Relaxed structures: Cmcm ZrSi2(010) on Fm-3m HfO2(111)

5 cells of ZrSi2(010) on 6 of HfO2(111), with [001] along [10-1]; the film is strained by +0.5% and −2.8% in the plane and +1.0% along its normal. The learned potential PET-MAD placed the film on the substrate, for up to three pairs of terminations. DFT then relaxed up to 6 Å on each side of the interface, with the rest of the substrate held and the rest of the film rigid, and the same atoms of each slab alone.

The strained slab of Cmcm ZrSi2(010) alone (40 Si and 20 Zr atoms), relaxed in r2SCAN+rVV10:
60
Lattice="3.5624 0 0 0 18.5106 0 0 0 25.6" pbc="T T F"
Zr 1.808 2.519 6.471
Zr 1.808 6.221 6.471
Zr 1.808 9.923 6.471
Zr 1.808 13.625 6.471
Zr 1.808 17.327 6.471
Si 0.027 0.667 6.89
Si 0.027 4.37 6.89
Si 0.027 8.072 6.89
Si 0.027 11.774 6.89
Si 0.027 15.476 6.89
Si 1.809 0.668 8.564
Si 1.809 4.37 8.564
Si 1.809 8.072 8.564
Si 1.809 11.774 8.564
Si 1.809 15.476 8.564
Zr 0.028 2.519 9.464
Zr 0.028 6.221 9.464
Zr 0.028 9.923 9.464
Zr 0.028 13.626 9.464
Zr 0.028 17.328 9.464
Si 0.029 0.669 11.591
Si 1.81 2.519 11.617
Si 0.029 4.371 11.591
Si 1.81 6.221 11.617
Si 0.029 8.073 11.591
Si 1.81 9.924 11.617
Si 0.029 11.775 11.591
Si 1.81 13.626 11.617
Si 0.029 15.477 11.591
Si 1.81 17.328 11.617
Zr 1.809 0.668 13.755
Zr 1.809 4.37 13.755
Zr 1.809 8.072 13.755
Zr 1.809 11.775 13.755
Zr 1.809 15.477 13.755
Si 0.028 2.519 14.561
Si 0.028 6.221 14.561
Si 0.028 9.924 14.561
Si 0.028 13.626 14.561
Si 0.028 17.328 14.561
Si 1.808 2.517 16.139
Si 1.808 6.219 16.139
Si 1.808 9.921 16.139
Si 1.808 13.623 16.139
Si 1.808 17.325 16.139
Zr 0.027 0.664 16.878
Zr 0.027 4.367 16.878
Zr 0.027 8.069 16.878
Zr 0.027 11.771 16.878
Zr 0.027 15.473 16.878
Si 1.805 0.663 19.079
Si 0.029 2.52 19.059
Si 1.805 4.365 19.079
Si 0.029 6.222 19.059
Si 1.805 8.067 19.079
Si 0.029 9.925 19.059
Si 1.805 11.769 19.079
Si 0.029 13.627 19.059
Si 1.805 15.472 19.079
Si 0.029 17.329 19.059

The interface (42 Hf, 84 O, 40 Si and 20 Zr atoms), relaxed in r2SCAN+rVV10:
186
Lattice="3.5624 0 0 0 18.5106 0 0 0 48" pbc="T T F"
O 0.002 2.056 7.185
O 1.783 5.141 7.185
O 0.002 8.227 7.185
O 1.783 11.312 7.185
O 0.002 14.397 7.185
O 1.783 17.482 7.185
Hf 1.778 3.079 7.984
Hf 3.559 6.164 7.984
Hf 1.778 9.249 7.984
Hf 3.559 12.334 7.984
Hf 1.778 15.42 7.984
Hf 3.559 18.505 7.984
O 1.782 1.027 8.716
O 0.001 4.112 8.716
O 1.782 7.197 8.716
O 0.001 10.282 8.716
O 1.782 13.367 8.716
O 0.001 16.452 8.716
O 0 -0.002 10.118
O 1.781 3.083 10.118
O 0 6.168 10.118
O 1.781 9.254 10.118
O 0 12.339 10.118
O 1.781 15.424 10.118
Hf 1.775 1.026 10.86
Hf 3.556 4.111 10.86
Hf 1.775 7.197 10.86
Hf 3.556 10.282 10.86
Hf 1.775 13.367 10.86
Hf 3.556 16.452 10.86
O 3.562 2.055 11.588
O 1.781 5.14 11.588
O 3.562 8.225 11.588
O 1.781 11.31 11.588
O 3.562 14.395 11.588
O 1.781 17.481 11.588
O 1.781 1.028 13.055
O 0 4.114 13.055
O 1.781 7.199 13.055
O 0 10.284 13.055
O 1.781 13.369 13.055
O 0 16.454 13.055
Hf 0 2.057 13.782
Hf 1.781 5.142 13.782
Hf 0 8.227 13.782
Hf 1.781 11.312 13.782
Hf 0 14.397 13.782
Hf 1.781 17.482 13.782
O 0 0 14.51
O 1.781 3.085 14.51
O 0 6.17 14.51
O 1.781 9.255 14.51
O 0 12.34 14.51
O 1.781 15.425 14.51
O 0 2.057 15.964
O 1.781 5.142 15.964
O 0 8.227 15.964
O 1.781 11.312 15.964
O 0 14.397 15.964
O 1.781 17.482 15.964
Hf 0 0 16.691
Hf 1.781 3.085 16.691
Hf 0 6.17 16.691
Hf 1.781 9.255 16.691
Hf 0 12.34 16.691
Hf 1.781 15.425 16.691
O 1.781 1.028 17.418
O 0 4.114 17.418
O 1.781 7.199 17.418
O 0 10.284 17.418
O 1.781 13.369 17.418
O 0 16.454 17.418
O 0 0 18.872
O 1.781 3.085 18.872
O 0 6.17 18.872
O 1.781 9.255 18.872
O 0 12.34 18.872
O 1.781 15.425 18.872
Hf 1.781 1.028 19.6
Hf 0 4.114 19.6
Hf 1.781 7.199 19.6
Hf 0 10.284 19.6
Hf 1.781 13.369 19.6
Hf 0 16.454 19.6
O 0 2.057 20.327
O 1.781 5.142 20.327
O 0 8.227 20.327
O 1.781 11.312 20.327
O 0 14.397 20.327
O 1.781 17.482 20.327
O 1.781 7.212 21.725
O 0 16.47 21.724
O 0 4.014 21.782
O 1.781 13.274 21.773
O 1.781 1.146 21.887
O 0 10.414 21.875
Hf 0 8.131 22.45
Hf 1.781 17.405 22.444
Hf 1.781 11.366 22.544
Hf 0 2.121 22.579
Hf 1.781 5.157 22.571
Hf 0 14.427 22.551
O 0 6.129 23.037
O 1.781 15.384 23.04
O 1.781 9.173 23.166
O 0 18.421 23.178
O 1.782 3.239 23.511
O 0 12.505 23.489
O 1.781 5.848 24.709
O 0 8.166 24.66
O 0 15.06 24.731
O 1.781 17.394 24.655
O 0 1.835 24.79
O 1.782 11.11 24.754
Hf 1.782 9.165 25.21
Hf 0 18.398 25.215
O 0 4.143 25.533
Hf 0 6.154 25.599
Hf 3.562 12.275 25.604
O 1.782 13.39 25.55
Hf 1.782 15.424 25.603
Hf 1.782 2.992 25.692
O 1.782 0.686 26.405
O 0 10.017 26.419
O 1.782 7.627 26.598
O 0 16.849 26.613
Si 1.782 0.852 28.121
Si 0.001 2.513 28.236
Si 1.782 4.308 28.197
Si 0.002 9.914 28.17
Si 1.782 7.763 28.282
Si 1.782 11.67 28.323
Si 0.002 13.407 28.293
Si 0.005 16.955 28.309
Si 0.001 5.979 28.396
Si 1.783 15.158 28.392
Zr 0.001 0.455 30.202
Zr 0 7.933 30.313
Zr 0 4.177 30.434
Zr 0.001 11.602 30.462
Zr 0.001 15.266 30.467
Si 1.782 2.28 31.203
Si 1.782 6.065 31.215
Si 1.782 9.743 31.223
Si 1.782 13.433 31.249
Si 1.782 17.166 31.213
Si 0 2.335 32.78
Si 0 6.037 32.78
Si 0 9.739 32.78
Si 0 13.441 32.78
Si 0 17.143 32.78
Zr 1.782 0.484 33.586
Zr 1.782 4.186 33.586
Zr 1.782 7.888 33.586
Zr 1.782 11.59 33.586
Zr 1.782 15.292 33.586
Si 1.782 2.335 35.725
Si 1.782 6.037 35.725
Si 1.782 9.739 35.725
Si 1.782 13.441 35.725
Si 1.782 17.143 35.725
Si 0.001 0.484 35.751
Si 0.001 4.186 35.751
Si 0.001 7.888 35.751
Si 0.001 11.59 35.751
Si 0.001 15.292 35.751
Zr 3.562 2.333 37.861
Zr 3.562 6.035 37.861
Zr 3.562 9.737 37.861
Zr 3.562 13.439 37.861
Zr 3.562 17.141 37.861
Si 1.78 0.482 38.782
Si 1.78 4.184 38.782
Si 1.78 7.886 38.782
Si 1.78 11.588 38.782
Si 1.78 15.29 38.782
Si 3.562 0.48 40.491
Si 3.562 4.182 40.491
Si 3.562 7.884 40.491
Si 3.562 11.587 40.491
Si 3.562 15.289 40.491
Zr 1.779 2.334 40.819
Zr 1.779 6.036 40.819
Zr 1.779 9.738 40.819
Zr 1.779 13.44 40.819
Zr 1.779 17.142 40.819

The strained slab of Cmcm ZrSi2(010) alone (40 Si and 20 Zr atoms), relaxed in r2SCAN+rVV10:
60
Lattice="3.5624 0 0 0 18.5106 0 0 0 25.6" pbc="T T F"
Si 1.781 0.466 6.492
Si 0 2.317 6.506
Si 1.781 4.167 6.492
Si 0 6.018 6.506
Si 1.781 7.87 6.492
Si 0 9.721 6.506
Si 1.781 11.572 6.492
Si 0 13.423 6.506
Si 1.781 15.274 6.492
Si 0 17.125 6.506
Zr 0 0.466 8.759
Zr 0 4.168 8.759
Zr 0 7.87 8.759
Zr 0 11.572 8.759
Zr 0 15.274 8.759
Si 1.781 2.317 9.442
Si 1.781 6.019 9.442
Si 1.781 9.721 9.442
Si 1.781 13.423 9.442
Si 1.781 17.125 9.442
Si 0.001 2.317 11.039
Si 0.001 6.019 11.039
Si 0.001 9.721 11.039
Si 0.001 13.423 11.039
Si 0.001 17.125 11.039
Zr 1.782 0.466 11.846
Zr 1.782 4.168 11.846
Zr 1.782 7.87 11.846
Zr 1.782 11.572 11.846
Zr 1.782 15.274 11.846
Si 0.001 0.466 14.011
Si 1.782 2.317 13.985
Si 0.001 4.168 14.011
Si 1.782 6.019 13.985
Si 0.001 7.87 14.011
Si 1.782 9.721 13.985
Si 0.001 11.572 14.011
Si 1.782 13.423 13.985
Si 0.001 15.274 14.011
Si 1.782 17.125 13.985
Zr 3.562 2.315 16.12
Zr 3.562 6.017 16.12
Zr 3.562 9.719 16.12
Zr 3.562 13.421 16.12
Zr 3.562 17.123 16.12
Si 1.78 0.464 17.042
Si 1.78 4.166 17.042
Si 1.78 7.868 17.042
Si 1.78 11.57 17.042
Si 1.78 15.272 17.042
Si 3.562 0.462 18.751
Si 3.562 4.164 18.751
Si 3.562 7.866 18.751
Si 3.562 11.569 18.751
Si 3.562 15.271 18.751
Zr 1.779 2.316 19.079
Zr 1.779 6.018 19.079
Zr 1.779 9.72 19.079
Zr 1.779 13.422 19.079
Zr 1.779 17.124 19.079

The interface (42 Hf, 84 O, 40 Si and 20 Zr atoms), relaxed in r2SCAN+rVV10:
186
Lattice="3.5624 0 0 0 18.5106 0 0 0 48" pbc="T T F"
O 0.002 2.056 6.833
O 1.783 5.141 6.833
O 0.002 8.227 6.833
O 1.783 11.312 6.833
O 0.002 14.397 6.833
O 1.783 17.482 6.833
Hf 1.778 3.079 7.632
Hf 3.559 6.164 7.632
Hf 1.778 9.249 7.632
Hf 3.559 12.334 7.632
Hf 1.778 15.42 7.632
Hf 3.559 18.505 7.632
O 1.782 1.027 8.364
O 0.001 4.112 8.364
O 1.782 7.197 8.364
O 0.001 10.282 8.364
O 1.782 13.367 8.364
O 0.001 16.452 8.364
O 0 -0.002 9.766
O 1.781 3.083 9.766
O 0 6.168 9.766
O 1.781 9.254 9.766
O 0 12.339 9.766
O 1.781 15.424 9.766
Hf 1.775 1.026 10.508
Hf 3.556 4.111 10.508
Hf 1.775 7.197 10.508
Hf 3.556 10.282 10.508
Hf 1.775 13.367 10.508
Hf 3.556 16.452 10.508
O 3.562 2.055 11.236
O 1.781 5.14 11.236
O 3.562 8.225 11.236
O 1.781 11.31 11.236
O 3.562 14.395 11.236
O 1.781 17.481 11.236
O 1.781 1.028 12.703
O 0 4.114 12.703
O 1.781 7.199 12.703
O 0 10.284 12.703
O 1.781 13.369 12.703
O 0 16.454 12.703
Hf 0 2.057 13.43
Hf 1.781 5.142 13.43
Hf 0 8.227 13.43
Hf 1.781 11.312 13.43
Hf 0 14.397 13.43
Hf 1.781 17.482 13.43
O 0 0 14.157
O 1.781 3.085 14.157
O 0 6.17 14.157
O 1.781 9.255 14.157
O 0 12.34 14.157
O 1.781 15.425 14.157
O 0 2.057 15.612
O 1.781 5.142 15.612
O 0 8.227 15.612
O 1.781 11.312 15.612
O 0 14.397 15.612
O 1.781 17.482 15.612
Hf 0 0 16.339
Hf 1.781 3.085 16.339
Hf 0 6.17 16.339
Hf 1.781 9.255 16.339
Hf 0 12.34 16.339
Hf 1.781 15.425 16.339
O 1.781 1.028 17.066
O 0 4.114 17.066
O 1.781 7.199 17.066
O 0 10.284 17.066
O 1.781 13.369 17.066
O 0 16.454 17.066
O 0 0 18.52
O 1.781 3.085 18.52
O 0 6.17 18.52
O 1.781 9.255 18.52
O 0 12.34 18.52
O 1.781 15.425 18.52
Hf 1.781 1.028 19.247
Hf 0 4.114 19.247
Hf 1.781 7.199 19.247
Hf 0 10.284 19.247
Hf 1.781 13.369 19.247
Hf 0 16.454 19.247
O 0 2.057 19.975
O 1.781 5.142 19.975
O 0 8.227 19.975
O 1.781 11.312 19.975
O 0 14.397 19.975
O 1.781 17.482 19.975
O 1.781 1.107 21.398
O 1.781 7.206 21.412
O 0 10.214 21.423
O 0 16.363 21.391
O 0 4.212 21.479
O 1.781 13.41 21.536
Hf 0 8.22 22.131
Hf 0 1.977 22.162
Hf 1.781 5.144 22.159
Hf 1.781 11.283 22.178
Hf 0 14.482 22.183
Hf 1.781 17.541 22.19
O 0 18.468 22.632
O 1.781 3.082 22.888
O 3.562 12.184 22.874
O 0 6.316 23.017
O 1.781 15.586 23.01
O 1.782 9.171 23.062
O 0 1.931 24.313
O 1.782 5.11 24.256
O 0 14.236 24.283
O 1.781 18.112 24.343
O 1.78 11.366 24.379
Hf 1.781 3.098 24.975
O 0.002 8.139 25.004
Hf 3.561 12.335 24.983
Hf 0.001 6.049 25.132
Hf 1.781 15.463 25.129
O 0 16.468 25.095
Hf 0 0.004 25.306
Hf 1.773 9.442 25.375
O 0.001 3.986 25.867
O 3.561 10.511 25.958
O 1.781 13.399 25.978
O 1.782 1.419 26.205
O 1.782 6.3 26.313
Si 1.782 16.884 27.597
Si 1.782 13.137 27.777
Si 1.782 1.79 27.925
Si 1.783 5.767 27.972
Si 1.783 9.265 28.135
Zr 0.001 3.797 28.649
Zr 0.002 11.193 28.716
Zr 0.001 14.979 28.822
Zr 0.001 0.02 28.927
Zr 0.002 7.518 28.963
Si 0.001 1.959 30.923
Si 1.782 3.795 30.912
Si 0.001 5.621 30.944
Si 1.783 11.225 30.933
Si 0.001 13.078 30.905
Si 1.782 0.094 31.016
Si 1.783 7.506 31.033
Si 0.002 9.385 30.961
Si 1.782 14.906 30.969
Si 0.001 16.748 30.977
Zr 1.783 1.952 33.14
Zr 1.783 5.654 33.14
Zr 1.783 9.357 33.14
Zr 1.783 13.059 33.14
Zr 1.783 16.761 33.14
Si 0.001 0.101 33.946
Si 0.001 3.804 33.946
Si 0.001 7.506 33.946
Si 0.001 11.208 33.946
Si 0.001 14.91 33.946
Si 1.782 0.101 35.507
Si 1.782 3.804 35.507
Si 1.782 7.506 35.507
Si 1.782 11.208 35.507
Si 1.782 14.91 35.507
Zr 0.002 1.953 36.313
Zr 0.002 5.655 36.313
Zr 0.002 9.357 36.313
Zr 0.002 13.059 36.313
Zr 0.002 16.761 36.313
Si 0.001 0.102 38.449
Si 0.001 3.804 38.449
Si 0.001 7.506 38.449
Si 0.001 11.208 38.449
Si 0.001 14.911 38.449
Si 1.782 1.953 38.484
Si 1.782 5.655 38.484
Si 1.782 9.357 38.484
Si 1.782 13.059 38.484
Si 1.782 16.761 38.484
Zr 1.78 0.1 40.583
Zr 1.78 3.802 40.583
Zr 1.78 7.504 40.583
Zr 1.78 11.206 40.583
Zr 1.78 14.908 40.583
Si 3.561 1.95 41.218
Si 3.561 5.652 41.218
Si 3.561 9.354 41.218
Si 3.561 13.056 41.218
Si 3.561 16.759 41.218

The strained slab of Cmcm ZrSi2(010) alone (40 Si and 20 Zr atoms), relaxed in r2SCAN+rVV10:
60
Lattice="3.5624 0 0 0 18.5106 0 0 0 26.88" pbc="T T F"
Si 1.782 1.973 6.959
Si 1.782 5.676 6.959
Si 1.782 9.378 6.959
Si 1.782 13.08 6.959
Si 1.782 16.782 6.959
Zr 0.002 0.122 7.564
Zr 0.002 3.824 7.564
Zr 0.002 7.526 7.564
Zr 0.002 11.228 7.564
Zr 0.002 14.931 7.564
Si 1.783 0.122 9.716
Si 0.003 1.973 9.689
Si 1.783 3.824 9.716
Si 0.003 5.675 9.689
Si 1.783 7.527 9.716
Si 0.003 9.377 9.689
Si 1.783 11.229 9.716
Si 0.003 13.079 9.689
Si 1.783 14.931 9.716
Si 0.003 16.782 9.689
Zr 1.785 1.974 11.853
Zr 1.785 5.676 11.853
Zr 1.785 9.378 11.853
Zr 1.785 13.08 11.853
Zr 1.785 16.782 11.853
Si 0.004 0.123 12.659
Si 0.004 3.825 12.659
Si 0.004 7.527 12.659
Si 0.004 11.229 12.659
Si 0.004 14.931 12.659
Si 1.785 0.123 14.22
Si 1.785 3.825 14.22
Si 1.785 7.527 14.22
Si 1.785 11.229 14.22
Si 1.785 14.931 14.22
Zr 0.004 1.974 15.026
Zr 0.004 5.676 15.026
Zr 0.004 9.378 15.026
Zr 0.004 13.081 15.026
Zr 0.004 16.783 15.026
Si 0.003 0.124 17.162
Si 1.785 1.974 17.197
Si 0.003 3.826 17.162
Si 1.785 5.676 17.197
Si 0.003 7.528 17.162
Si 1.785 9.379 17.197
Si 0.003 11.23 17.162
Si 1.785 13.081 17.197
Si 0.003 14.932 17.162
Si 1.785 16.783 17.197
Zr 1.783 0.121 19.296
Zr 1.783 3.823 19.296
Zr 1.783 7.526 19.296
Zr 1.783 11.228 19.296
Zr 1.783 14.93 19.296
Si 0.002 1.972 19.931
Si 0.002 5.674 19.931
Si 0.002 9.376 19.931
Si 0.002 13.078 19.931
Si 0.002 16.78 19.931
